Relaxed structures: P213 CoSi(100) on I4/mcm Mo5Si3(100)

5 cells of CoSi(100) on 2 of Mo5Si3(100), with [02-1] along [010]; the film is strained by +0.0% and −1.6% in the plane and +0.8% along its normal. The learned potential PET-MAD placed the film on the substrate, for up to three pairs of terminations. DFT then relaxed up to 6 Å on each side of the interface, with the rest of the substrate held and the rest of the film rigid, and the same atoms of each slab alone.

The strained slab of P213 CoSi(100) alone (60 Co and 60 Si atoms), relaxed in r2SCAN+rVV10:
120
Lattice="0 9.6335 0 -9.7839 0 0 0 0 25.6" pbc="T T F"
Si -6.284 1.034 6.927
Si -2.37 2.961 6.927
Si -8.24 4.888 6.927
Si -4.327 6.814 6.927
Si -0.413 8.741 6.927
Co -2.108 0.671 6.974
Co -7.978 2.597 6.974
Co -4.065 4.524 6.974
Co -0.151 6.451 6.974
Co -6.021 8.377 6.974
Si -0.119 1.577 7.57
Si -5.989 3.504 7.57
Si -2.076 5.43 7.57
Si -7.946 7.357 7.57
Si -4.033 9.284 7.57
Co -8.191 0.053 7.778
Co -4.277 1.98 7.778
Co -0.364 3.906 7.778
Co -6.234 5.833 7.778
Co -2.321 7.76 7.778
Co -5.79 0.243 9.061
Si -7.564 1.812 9.082
Co -1.877 2.169 9.061
Si -3.65 3.739 9.082
Co -7.747 4.096 9.061
Si -9.521 5.666 9.082
Co -3.834 6.023 9.061
Si -5.607 7.592 9.082
Co -9.704 7.949 9.061
Si -1.693 9.519 9.082
Si -3.884 1.196 9.898
Si -9.754 3.123 9.898
Si -5.841 5.05 9.898
Si -1.927 6.976 9.898
Si -7.797 8.903 9.898
Co -9.542 0.771 9.952
Co -5.628 2.698 9.952
Co -1.715 4.625 9.952
Co -7.585 6.551 9.952
Co -3.671 8.478 9.952
Co -2.117 0.611 11.242
Co -7.987 2.538 11.242
Co -4.074 4.465 11.242
Co -0.16 6.391 11.242
Co -6.031 8.318 11.242
Si -6.215 0.959 11.294
Si -2.302 2.886 11.294
Si -8.172 4.813 11.294
Si -4.259 6.739 11.294
Si -0.345 8.666 11.294
Si -0.104 1.558 12.11
Si -5.974 3.485 12.11
Si -2.061 5.412 12.11
Si -7.931 7.339 12.11
Si -4.017 9.265 12.11
Co -8.149 0.055 12.156
Co -4.235 1.982 12.156
Co -0.321 3.908 12.156
Co -6.192 5.835 12.156
Co -2.278 7.762 12.156
Co -5.786 0.217 13.444
Co -1.872 2.143 13.444
Co -7.743 4.07 13.444
Co -3.829 5.997 13.444
Co -9.7 7.924 13.444
Si -7.565 1.798 13.494
Si -3.651 3.725 13.494
Si -9.522 5.651 13.494
Si -5.608 7.578 13.494
Si -1.695 9.505 13.494
Co -9.545 0.773 14.347
Si -3.896 1.199 14.307
Co -5.631 2.7 14.347
Si -9.767 3.126 14.307
Co -1.717 4.627 14.347
Si -5.853 5.052 14.307
Co -7.588 6.553 14.347
Si -1.94 6.979 14.307
Co -3.674 8.48 14.347
Si -7.81 8.906 14.307
Co -2.138 0.611 15.606
Co -8.009 2.537 15.606
Co -4.095 4.464 15.606
Co -0.182 6.391 15.606
Co -6.052 8.317 15.606
Si -6.225 0.966 15.691
Si -2.312 2.893 15.691
Si -8.182 4.82 15.691
Si -4.268 6.747 15.691
Si -0.355 8.673 15.691
Co -8.146 0.053 16.494
Si -0.106 1.554 16.509
Co -4.233 1.98 16.494
Si -5.976 3.481 16.509
Co -0.319 3.906 16.494
Si -2.063 5.407 16.509
Co -6.19 5.833 16.494
Si -7.933 7.334 16.509
Co -2.276 7.76 16.494
Si -4.019 9.261 16.509
Co -5.82 0.199 17.776
Co -1.906 2.125 17.776
Co -7.777 4.052 17.776
Co -3.863 5.979 17.776
Co -9.734 7.905 17.776
Si -7.579 1.776 18.027
Si -3.665 3.702 18.027
Si -9.535 5.629 18.027
Si -5.622 7.556 18.027
Si -1.708 9.482 18.027
Co -9.511 0.777 18.6
Co -5.598 2.704 18.6
Co -1.684 4.63 18.6
Co -7.554 6.557 18.6
Co -3.641 8.484 18.6
Si -3.893 1.135 18.666
Si -9.764 3.061 18.666
Si -5.85 4.988 18.666
Si -1.937 6.915 18.666
Si -7.807 8.841 18.666

The interface (60 Co, 60 Mo and 96 Si atoms), relaxed in r2SCAN+rVV10:
216
Lattice="0 9.6335 0 -9.7839 0 0 0 0 40.32" pbc="T T F"
Mo -7.321 2.57 7.021
Mo -2.429 2.57 7.021
Mo -9.765 7.062 7.023
Mo -4.873 7.062 7.023
Si -8.557 4.809 7.293
Si -6.11 4.82 7.295
Si -3.665 4.809 7.293
Si -1.218 4.82 7.295
Mo -8.559 0.005 7.649
Mo -3.667 0.005 7.649
Mo -6.115 9.629 7.646
Mo -1.223 9.629 7.646
Mo -9.779 2.651 8.18
Mo -4.887 2.651 8.18
Mo -7.338 6.98 8.18
Mo -2.446 6.98 8.18
Si -7.335 1.615 9.214
Si -2.443 1.615 9.214
Si -4.894 8.021 9.213
Si -0.002 8.021 9.213
Mo -7.333 4.139 9.577
Mo -2.441 4.139 9.577
Mo -9.78 5.494 9.576
Mo -4.888 5.494 9.576
Mo -9.782 0.751 10.178
Mo -4.89 0.751 10.178
Mo -7.339 8.885 10.18
Mo -2.447 8.885 10.18
Si -9.781 3.202 10.668
Si -4.889 3.202 10.668
Si -7.337 6.433 10.667
Si -2.445 6.433 10.667
Mo -7.337 2.168 11.599
Mo -2.445 2.168 11.599
Mo -4.892 7.466 11.599
Mo 0 7.466 11.599
Si -8.561 0 12.305
Si -6.115 0 12.305
Si -3.669 0 12.305
Si -1.223 0 12.305
Mo -8.561 4.817 12.305
Mo -6.115 4.817 12.305
Mo -3.669 4.817 12.305
Mo -1.223 4.817 12.305
Mo -4.892 2.157 13.045
Mo 0 2.157 13.045
Mo -7.338 7.477 13.045
Mo -2.446 7.477 13.045
Si -7.338 3.205 13.917
Si -2.446 3.205 13.917
Si -4.892 6.428 13.917
Si 0 6.428 13.917
Mo -7.338 0.74 14.462
Mo -2.446 0.74 14.462
Mo -4.892 8.894 14.462
Mo 0 8.894 14.462
Mo -4.892 4.077 14.965
Mo 0 4.077 14.965
Mo -7.338 5.556 14.965
Mo -2.446 5.556 14.965
Si -9.778 1.597 15.51
Si -4.908 1.625 15.504
Si -7.339 8.021 15.519
Si -2.453 8.023 15.535
Mo -7.337 2.614 16.408
Mo -2.471 2.635 16.39
Mo -4.882 6.983 16.387
Mo -0.013 6.98 16.384
Mo -6.118 0.012 17.133
Mo -3.666 0.063 17.129
Si -8.563 4.783 17.059
Si -6.107 4.811 17.091
Si -3.674 4.811 17.134
Si -1.235 4.799 17.08
Mo -1.237 0.013 17.155
Mo -8.555 9.63 17.153
Mo -0.026 2.618 17.822
Mo -4.919 2.655 17.862
Mo -7.326 6.942 17.864
Mo -2.477 6.993 17.93
Si -4.89 8.037 18.765
Si -0.038 7.966 18.794
Si -7.306 1.572 18.921
Si -2.409 1.73 18.91
Mo -7.36 4.021 19.149
Mo -9.731 5.525 19.105
Mo -2.45 4.175 19.26
Mo -4.924 5.603 19.27
Mo -2.563 8.95 19.614
Mo -7.304 8.756 19.651
Mo -9.685 0.569 19.796
Mo -4.838 0.755 19.793
Si -0.043 3.119 20.193
Si -5.096 3.324 20.287
Si -7.288 6.245 20.327
Si -1.838 6.506 20.304
Co -7.199 0.723 21.521
Si -1.587 1.05 21.546
Co -3.28 2.574 21.512
Si -7.311 2.993 21.522
Si -3.481 4.914 21.507
Si -9.403 6.86 21.53
Si -5.408 8.68 21.539
Co -8.93 4.623 21.558
Co -5.249 6.412 21.614
Co -1.331 8.338 21.641
Si -9.106 9.321 22.215
Si -5.203 1.581 22.319
Co -9.372 2.086 22.322
Si -1.307 3.586 22.301
Co -7.396 7.756 22.317
Co -3.475 0.087 22.37
Si -3.283 7.384 22.381
Co -5.346 3.928 22.532
Co -1.515 5.918 22.51
Si -7.057 5.387 22.587
Co -1.083 0.275 23.705
Si -2.866 1.84 23.75
Co -6.954 2.19 23.72
Co -3.019 4.116 23.72
Co -8.914 6.047 23.739
Co -5.037 7.977 23.73
Si -6.796 9.545 23.715
Si -8.723 3.754 23.773
Si -4.781 5.689 23.826
Si -0.889 7.635 23.823
Si -8.967 1.246 24.545
Co -4.838 0.797 24.625
Co -0.917 2.742 24.622
Si -5.043 3.13 24.626
Si -1.141 5.086 24.623
Si -7.02 7.044 24.593
Co -8.738 8.54 24.621
Si -3.097 8.957 24.576
Co -6.768 4.645 24.708
Co -2.884 6.612 24.669
Co -7.204 0.649 25.909
Co -3.272 2.573 25.924
Co -9.155 4.503 25.928
Co -5.249 6.441 25.933
Co -1.332 8.372 25.936
Si -1.504 1.006 25.974
Si -7.389 2.906 25.987
Si -3.465 4.851 25.989
Si -9.334 6.789 25.981
Si -5.429 8.716 25.987
Co -3.445 0.097 26.847
Si -5.185 1.601 26.802
Co -9.316 2.024 26.847
Si -1.271 3.528 26.802
Co -5.402 3.951 26.847
Si -7.141 5.454 26.802
Co -1.489 5.877 26.847
Si -3.228 7.381 26.802
Co -7.359 7.804 26.847
Si -9.098 9.308 26.802
Co -1.083 0.259 28.135
Co -6.953 2.186 28.135
Co -3.04 4.113 28.135
Co -8.91 6.039 28.135
Co -4.996 7.966 28.135
Si -2.862 1.84 28.186
Si -8.732 3.767 28.186
Si -4.819 5.694 28.186
Si -0.905 7.62 28.186
Si -6.775 9.547 28.186
Co -4.841 0.816 29.039
Si -8.977 1.241 28.999
Co -0.928 2.742 29.039
Si -5.064 3.168 28.999
Co -6.798 4.669 29.039
Si -1.15 5.095 28.999
Co -2.885 6.596 29.039
Si -7.02 7.021 28.999
Co -8.755 8.522 29.039
Si -3.107 8.948 28.999
Co -7.219 0.653 30.298
Co -3.306 2.58 30.298
Co -9.176 4.506 30.298
Co -5.262 6.433 30.298
Co -1.349 8.36 30.298
Si -1.522 1.009 30.383
Si -7.392 2.936 30.383
Si -3.479 4.862 30.383
Si -9.349 6.789 30.383
Si -5.436 8.716 30.383
Co -3.443 0.096 31.186
Si -5.187 1.597 31.201
Co -9.314 2.022 31.186
Si -1.273 3.523 31.201
Co -5.4 3.949 31.186
Si -7.143 5.45 31.201
Co -1.486 5.876 31.186
Si -3.23 7.377 31.201
Co -7.357 7.802 31.186
Si -9.1 9.303 31.201
Co -1.117 0.241 32.468
Co -6.987 2.168 32.468
Co -3.074 4.094 32.468
Co -8.944 6.021 32.468
Co -5.03 7.948 32.468
Si -2.875 1.818 32.719
Si -8.746 3.745 32.719
Si -4.832 5.671 32.719
Si -0.918 7.598 32.719
Si -6.789 9.525 32.719
Co -4.808 0.819 33.292
Co -0.894 2.746 33.292
Co -6.765 4.673 33.292
Co -2.851 6.599 33.292
Co -8.722 8.526 33.292
Si -8.974 1.177 33.358
Si -5.061 3.104 33.358
Si -1.147 5.03 33.358
Si -7.017 6.957 33.358
Si -3.104 8.884 33.358

The interface (60 Co, 60 Mo and 96 Si atoms), relaxed in r2SCAN+rVV10:
216
Lattice="0 9.6335 0 -9.7839 0 0 0 0 40.96" pbc="T T F"
Mo -7.338 4.135 6.694
Mo -2.446 4.135 6.694
Mo -4.892 5.502 6.695
Mo 0 5.502 6.695
Si -9.778 3.092 7.328
Si -4.886 3.092 7.328
Si -7.332 6.548 7.325
Si -2.44 6.548 7.325
Mo -7.335 2.23 8.342
Mo -2.443 2.23 8.342
Mo -9.78 7.41 8.341
Mo -4.888 7.41 8.341
Si -8.562 0.003 8.798
Si -6.117 0.002 8.802
Si -3.67 0.003 8.798
Si -1.225 0.002 8.802
Mo -8.56 4.82 9.047
Mo -6.114 4.819 9.047
Mo -3.668 4.82 9.047
Mo -1.222 4.819 9.047
Mo -4.893 2.15 9.718
Mo -0.001 2.15 9.718
Mo -7.337 7.492 9.716
Mo -2.445 7.492 9.716
Si -7.336 3.187 10.666
Si -2.445 3.187 10.666
Si -9.782 6.451 10.667
Si -4.89 6.451 10.667
Mo -7.34 0.682 11.111
Mo -2.448 0.682 11.111
Mo -9.781 8.952 11.109
Mo -4.889 8.952 11.109
Mo -4.892 4.063 11.674
Mo 0 4.063 11.674
Mo -7.336 5.572 11.674
Mo -2.444 5.572 11.674
Si -4.892 1.611 12.202
Si 0 1.611 12.202
Si -7.338 8.022 12.202
Si -2.446 8.022 12.202
Mo -7.338 2.66 13.074
Mo -2.446 2.66 13.074
Mo -4.892 6.974 13.074
Mo 0 6.974 13.074
Mo -8.561 0 13.814
Mo -6.115 0 13.814
Mo -3.669 0 13.814
Mo -1.223 0 13.814
Si -8.561 4.817 13.814
Si -6.115 4.817 13.814
Si -3.669 4.817 13.814
Si -1.223 4.817 13.814
Mo -4.892 2.66 14.553
Mo 0 2.66 14.553
Mo -7.338 6.974 14.553
Mo -2.446 6.974 14.553
Si -7.337 1.601 15.408
Si -2.442 1.603 15.43
Si -4.896 8.035 15.413
Si -0.001 8.025 15.426
Mo -7.339 4.049 15.957
Mo -2.459 4.048 15.968
Mo -4.896 5.601 15.953
Mo -0.001 5.588 15.971
Mo -4.883 0.702 16.502
Mo -0.009 0.69 16.509
Mo -7.343 8.932 16.505
Mo -2.454 8.934 16.52
Si -4.897 3.22 16.972
Si -0.009 3.19 16.96
Si -7.365 6.439 16.968
Si -2.424 6.434 16.976
Mo -2.472 2.139 17.924
Mo -7.352 2.152 17.852
Mo -9.77 7.483 17.911
Mo -4.878 7.486 17.885
Mo -8.562 4.79 18.594
Mo -3.688 4.846 18.579
Mo -1.226 4.781 18.575
Mo -6.127 4.857 18.572
Si -8.559 9.625 18.817
Si -6.117 9.632 18.783
Si -3.676 9.629 18.838
Si -1.234 9.616 18.845
Mo -0.019 2.138 19.22
Mo -4.945 2.193 19.235
Mo -2.404 7.434 19.272
Mo -7.324 7.474 19.262
Si -7.393 2.977 20.295
Si -2.574 3.139 20.317
Si -9.73 6.449 20.288
Si -4.881 6.726 20.341
Mo -5.061 4.161 20.868
Mo -0.013 3.812 20.998
Mo -7.323 5.63 21.008
Mo -2.342 5.59 20.999
Si -5.959 0.177 22.443
Co -7.667 1.758 22.376
Co -5.824 7.528 22.37
Si -1.862 2.055 22.472
Co -1.806 9.425 22.546
Co -3.598 3.574 22.596
Co -9.701 5.748 22.551
Si -0.132 7.965 22.573
Si -7.857 3.962 22.675
Si -4.074 6.014 22.65
Si -3.798 8.478 23.088
Si -9.587 0.737 23.179
Si -5.65 2.617 23.218
Co -3.946 1.134 23.395
Si -1.713 4.576 23.359
Co -5.927 5.011 23.427
Si -7.665 6.581 23.357
Co -7.871 8.891 23.4
Co -0.005 3.088 23.502
Co -2.092 6.941 23.451
Co -5.497 9.001 24.637
Si -7.26 0.965 24.7
Co -1.554 1.294 24.711
Co -7.414 3.212 24.721
Co -3.547 5.147 24.721
Si -5.332 6.759 24.741
Co -9.428 7.123 24.715
Si -1.421 8.683 24.722
Si -3.31 2.848 24.76
Si -9.212 4.847 24.778
Si -3.594 0.337 25.523
Si -7.505 8.088 25.546
Co -5.325 1.841 25.591
Si -9.455 2.26 25.586
Co -1.403 3.791 25.632
Si -5.538 4.196 25.563
Co -7.277 5.723 25.614
Si -1.647 6.149 25.565
Co -3.407 7.636 25.612
Co -9.246 9.568 25.602
Si -5.912 0.118 26.938
Co -7.677 1.691 26.892
Si -2.002 2.035 26.945
Co -3.773 3.617 26.895
Co -9.645 5.562 26.901
Co -5.742 7.488 26.894
Co -1.825 9.402 26.893
Si -7.869 3.971 26.953
Si -3.964 5.898 26.954
Si -0.049 7.837 26.95
Si -9.589 0.719 27.765
Co -3.936 1.142 27.81
Si -5.676 2.646 27.765
Co -0.023 3.069 27.81
Si -1.762 4.572 27.765
Co -5.893 4.995 27.81
Si -7.632 6.499 27.765
Co -1.98 6.922 27.81
Si -3.719 8.426 27.765
Co -7.85 8.849 27.81
Si -7.266 0.958 29.148
Co -1.574 1.304 29.098
Si -3.353 2.885 29.148
Co -7.444 3.23 29.098
Si -9.223 4.812 29.148
Co -3.531 5.157 29.098
Si -5.309 6.738 29.148
Co -9.401 7.084 29.098
Si -1.396 8.665 29.148
Co -5.487 9.011 29.098
Si -3.598 0.359 29.962
Co -5.332 1.86 30.002
Si -9.468 2.286 29.962
Co -1.419 3.787 30.002
Si -5.554 4.213 29.962
Co -7.289 5.713 30.002
Si -1.641 6.139 29.962
Co -3.376 7.64 30.002
Si -7.511 8.066 29.962
Co -9.246 9.567 30.002
Si -5.926 0.127 31.345
Co -7.71 1.698 31.261
Si -2.013 2.053 31.345
Co -3.797 3.624 31.261
Si -7.883 3.98 31.345
Co -9.667 5.551 31.261
Si -3.97 5.907 31.345
Co -5.753 7.478 31.261
Si -0.056 7.833 31.345
Co -1.84 9.404 31.261
Co -3.934 1.14 32.149
Co -0.021 3.067 32.149
Co -5.891 4.994 32.149
Co -1.977 6.92 32.149
Co -7.848 8.847 32.149
Si -9.591 0.714 32.164
Si -5.678 2.641 32.164
Si -1.764 4.568 32.164
Si -7.634 6.495 32.164
Si -3.721 8.421 32.164
Co -1.608 1.286 33.43
Co -7.478 3.212 33.43
Co -3.565 5.139 33.43
Co -9.435 7.066 33.43
Co -5.521 8.992 33.43
Si -7.28 0.936 33.681
Si -3.366 2.863 33.681
Si -9.237 4.789 33.681
Si -5.323 6.716 33.681
Si -1.409 8.643 33.681
Si -3.595 0.295 34.321
Co -5.299 1.864 34.254
Si -9.465 2.222 34.321
Co -1.385 3.791 34.254
Si -5.552 4.148 34.321
Co -7.256 5.717 34.254
Si -1.638 6.075 34.321
Co -3.342 7.644 34.254
Si -7.508 8.002 34.321
Co -9.213 9.571 34.254
